Relaxed crystal structures

SnSi3O8 (P3221), relaxed in HSE06:
{"group": "P3_221", "cell": {"a": 10.263, "c": 5.638}, "sites": [["Sn", "3a", 0.2441, 0, "2/3"], ["Si", "3a", 0.7265, 0, "2/3"], ["Si", "6c", 0.2376, 0.5074, 0.7063], ["O", "6c", 0.0536, 0.8433, 0.5527], ["O", "6c", 0.0792, 0.3872, 0.5883], ["O", "6c", 0.1385, 0.7073, 0.2393], ["O", "6c", 0.2164, 0.6359, 0.8346]]}

Sn3GeO8 (P3221), relaxed in HSE06:
{"group": "P3_221", "cell": {"a": 10.728, "c": 6.165}, "sites": [["Ge", "3a", 0.2137, 0, "2/3"], ["Sn", "3a", 0.729, 0, "2/3"], ["Sn", "6c", 0.2237, 0.4941, 0.637], ["O", "6c", 0.0497, 0.8555, 0.5839], ["O", "6c", 0.0419, 0.3284, 0.5568], ["O", "6c", 0.1526, 0.6991, 0.2277], ["O", "6c", 0.1904, 0.6485, 0.7237]]}

PbSi3O8 (P3221), relaxed in HSE06:
{"group": "P3_221", "cell": {"a": 10.296, "c": 5.668}, "sites": [["Pb", "3a", 0.2448, 0, "2/3"], ["Si", "3a", 0.7247, 0, "2/3"], ["Si", "6c", 0.2358, 0.5089, 0.7183], ["O", "6c", 0.0419, 0.8345, 0.5603], ["O", "6c", 0.075, 0.3917, 0.6046], ["O", "6c", 0.143, 0.7098, 0.2525], ["O", "6c", 0.2181, 0.6395, 0.8455]]}

PbSn3O8 (P3221), relaxed in HSE06:
{"group": "P3_221", "cell": {"a": 10.943, "c": 6.381}, "sites": [["Pb", "3a", 0.2268, 0, "2/3"], ["Sn", "3a", 0.7203, 0, "2/3"], ["Sn", "6c", 0.2186, 0.502, 0.681], ["O", "6c", 0.035, 0.837, 0.5811], ["O", "6c", 0.0353, 0.3493, 0.5939], ["O", "6c", 0.1593, 0.6995, 0.2545], ["O", "6c", 0.2024, 0.6626, 0.7687]]}

Sn3GeO8 (P3221), relaxed in r2SCAN:
{"group": "P3_221", "cell": {"a": 10.348, "c": 6.134}, "sites": [["Ge", "3a", 0.2046, 0, "2/3"], ["Sn", "3a", 0.7212, 0, "2/3"], ["Sn", "6c", 0.2207, 0.4937, 0.6298], ["O", "6c", 0.034, 0.8468, 0.5912], ["O", "6c", 0.03, 0.3185, 0.562], ["O", "6c", 0.1606, 0.6903, 0.2304], ["O", "6c", 0.1805, 0.6527, 0.7094]]}
